Relaxed crystal structures

Na2PdGe (P63/mmc), relaxed in r2SCAN:
{"group": "P6_3/mmc", "cell": {"a": 4.317, "c": 10.83}, "sites": [["Na", "4f", "1/3", "2/3", 0.5901], ["Pd", "2b", 0, 0, 0.25], ["Ge", "2c", "1/3", "2/3", 0.25]]}

Ca2PdGe (Cmcm), relaxed in r2SCAN:
{"group": "Cmcm", "cell": {"a": 8.693, "b": 7.345, "c": 5.669}, "sites": [["Ca", "8g", 0.1821, 0.3508, 0.25], ["Pd", "4a", 0, 0, 0], ["Ge", "4c", 0, 0.7088, 0.25]]}

Ca4Pd3Ge (Pmn21), relaxed in r2SCAN:
{"group": "Pmn2_1", "cell": {"a": 8.753, "b": 5.683, "c": 7.784}, "sites": [["Ca", "2a", 0, 0.8663, 0.194], ["Ca", "2a", 0, 0.1187, 0.68], ["Ca", "4b", 0.2478, 0.6284, 0.8236], ["Ge", "2a", 0, 0.3541, 0.0338], ["Pd", "2a", 0, 0.6176, 0.5374], ["Pd", "4b", 0.2413, 0.1351, 0.9757]]}

Ca4Ag3Ge (Pmn21), relaxed in r2SCAN:
{"group": "Pmn2_1", "cell": {"a": 9.13, "b": 5.937, "c": 7.747}, "sites": [["Ca", "2a", 0, 0.8875, 0.194], ["Ca", "2a", 0, 0.129, 0.6932], ["Ca", "4b", 0.2525, 0.6124, 0.8295], ["Ge", "2a", 0, 0.3951, 0.0477], ["Ag", "2a", 0, 0.6332, 0.5476], ["Ag", "4b", 0.2429, 0.1196, 0.9796]]}

MgRu2ZnGa2Ge2 (Pmn21), relaxed in r2SCAN:
{"group": "Pmn2_1", "cell": {"a": 6.164, "b": 6.603, "c": 6.882}, "sites": [["Ru", "2a", 0, 0.1048, 0.345], ["Ru", "2a", 0, 0.4171, 0.6423], ["Mg", "2a", 0, 0.246, -0.0108], ["Zn", "2a", 0, 0.7543, 0.472], ["Ga", "4b", 0.2662, 0.9103, 0.1509], ["Ge", "4b", 0.2699, 0.5915, 0.8338]]}

TcGa2Ge (Pmn21), relaxed in r2SCAN:
{"group": "Pmn2_1", "cell": {"a": 6.716, "b": 6.543, "c": 6.549}, "sites": [["Tc", "2a", 0, 0.1033, 0.345], ["Tc", "2a", 0, 0.4209, 0.665], ["Ga", "2a", 0, 0.24, -0.0029], ["Ga", "2a", 0, 0.7574, 0.4893], ["Ga", "4b", 0.266, 0.9081, 0.1588], ["Ge", "4b", 0.2678, 0.5955, 0.8491]]}

Ca2Pd4GeSb (Pmn21), relaxed in r2SCAN:
{"group": "Pmn2_1", "cell": {"a": 7.105, "b": 7.728, "c": 5.769}, "sites": [["Ca", "2a", 0, 0.785, 0.144], ["Ca", "2a", 0, 0.2724, 0.3503], ["Ge", "2a", 0, 0.1187, 0.8519], ["Sb", "2a", 0, 0.6262, 0.6492], ["Pd", "4b", 0.2012, 0.9332, 0.5864], ["Pd", "4b", 0.1931, 0.4006, 0.8994]]}

Na2Pd4GeSb (Pmn21), relaxed in r2SCAN:
{"group": "Pmn2_1", "cell": {"a": 7.097, "b": 7.675, "c": 5.563}, "sites": [["Na", "2a", 0, 0.7851, 0.144], ["Na", "2a", 0, 0.2732, 0.3831], ["Ge", "2a", 0, 0.1198, 0.8875], ["Sb", "2a", 0, 0.631, 0.646], ["Pd", "4b", 0.1993, 0.9279, 0.6177], ["Pd", "4b", 0.1909, 0.3974, 0.8983]]}

Ca2Rh4GeSb (Pmn21), relaxed in r2SCAN:
{"group": "Pmn2_1", "cell": {"a": 7.114, "b": 7.248, "c": 5.765}, "sites": [["Ca", "2a", 0, 0.7691, 0.144], ["Ca", "2a", 0, 0.2593, 0.3746], ["Ge", "2a", 0, 0.1222, 0.8823], ["Sb", "2a", 0, 0.6349, 0.6456], ["Rh", "4b", 0.2052, 0.9369, 0.6166], ["Rh", "4b", 0.198, 0.4006, 0.8945]]}

Ca2Pd4InGe (Pmn21), relaxed in r2SCAN:
{"group": "Pmn2_1", "cell": {"a": 7.133, "b": 7.708, "c": 5.752}, "sites": [["Ca", "2a", 0, 0.7847, 0.144], ["Ca", "2a", 0, 0.2754, 0.3534], ["Ge", "2a", 0, 0.1205, 0.8575], ["In", "2a", 0, 0.6329, 0.6466], ["Pd", "4b", 0.1999, 0.9366, 0.5882], ["Pd", "4b", 0.1928, 0.4003, 0.892]]}

Li4Rh3Ge (Pmn21), relaxed in r2SCAN:
{"group": "Pmn2_1", "cell": {"a": 8.677, "b": 5.451, "c": 4.476}, "sites": [["Ge", "2a", 0, 0.1317, 0], ["Rh", "2a", 0, 0.625, -0.0013], ["Rh", "2a", 0, 0.373, 0.5008], ["Rh", "2a", 0, 0.871, 0.4991], ["Li", "4b", 0.2499, 0.1307, 0.3779], ["Li", "4b", 0.2449, 0.6158, 0.3639]]}

Li4Ag3Ge (Pmmn), relaxed in r2SCAN:
{"group": "Pmmn", "origin": 2, "cell": {"a": 4.117, "b": 7.555, "c": 7.986}, "sites": [["Li", "4e", 0.25, 0.5004, 0.1321], ["Li", "4e", 0.25, 0.5009, 0.6195], ["Ag", "2a", 0.25, 0.25, 0.3785], ["Ag", "2a", 0.25, 0.25, 0.8719], ["Ag", "2b", 0.25, 0.75, 0.8772], ["Ge", "2b", 0.25, 0.75, 0.372]]}

LiAg (P-6m2), relaxed in r2SCAN:
{"group": "P-6m2", "cell": {"a": 2.903, "c": 4.457}, "sites": [["Li", "1a", 0, 0, 0], ["Ag", "1d", "1/3", "2/3", 0.5]]}

Li2ZnGeO4 (Pmn21), relaxed in r2SCAN:
{"group": "Pmn2_1", "cell": {"a": 6.228, "b": 5.466, "c": 5.024}, "sites": [["Li", "4b", 0.249, 0.1663, 0], ["Zn", "2a", 0, 0.3329, 0.5015], ["Ge", "2a", 0, 0.6701, 0.0059], ["O", "2a", 0, 0.3643, 0.894], ["O", "2a", 0, 0.67, 0.3564], ["O", "4b", 0.2307, 0.8248, 0.8909]]}

Ca2Pd4GeSb (Pmn21), relaxed in PBEsol:
{"group": "Pmn2_1", "cell": {"a": 7.086, "b": 7.603, "c": 5.723}, "sites": [["Ca", "2a", 0, 0.7819, 0.144], ["Ca", "2a", 0, 0.2716, 0.3532], ["Ge", "2a", 0, 0.1199, 0.8546], ["Sb", "2a", 0, 0.6286, 0.6487], ["Pd", "4b", 0.2012, 0.9347, 0.5865], ["Pd", "4b", 0.1929, 0.4043, 0.9026]]}

Ca2Pd4GaGe (Pmn21), relaxed in PBEsol:
{"group": "Pmn2_1", "cell": {"a": 7.017, "b": 7.411, "c": 5.545}, "sites": [["Ca", "2a", 0, 0.7738, 0.144], ["Ca", "2a", 0, 0.2761, 0.3803], ["Ge", "2a", 0, 0.1279, 0.8803], ["Ga", "2a", 0, 0.6287, 0.6463], ["Pd", "4b", 0.1968, 0.9246, 0.6123], ["Pd", "4b", 0.1969, 0.4194, 0.9102]]}

Ca2Pd4GeAs (Pmn21), relaxed in PBEsol:
{"group": "Pmn2_1", "cell": {"a": 7.007, "b": 7.436, "c": 5.528}, "sites": [["Ca", "2a", 0, 0.7732, 0.144], ["Ca", "2a", 0, 0.2748, 0.3771], ["Ge", "2a", 0, 0.1238, 0.876], ["As", "2a", 0, 0.6242, 0.648], ["Pd", "4b", 0.198, 0.9255, 0.6056], ["Pd", "4b", 0.1957, 0.4192, 0.9159]]}

Ca2Pd4GeAs (Pmn21), relaxed in r2SCAN:
{"group": "Pmn2_1", "cell": {"a": 7.036, "b": 7.531, "c": 5.581}, "sites": [["Ca", "2a", 0, 0.7735, 0.144], ["Ca", "2a", 0, 0.2754, 0.3744], ["Ge", "2a", 0, 0.1222, 0.8737], ["As", "2a", 0, 0.6226, 0.6486], ["Pd", "4b", 0.1985, 0.9258, 0.6041], ["Pd", "4b", 0.1956, 0.4167, 0.9143]]}
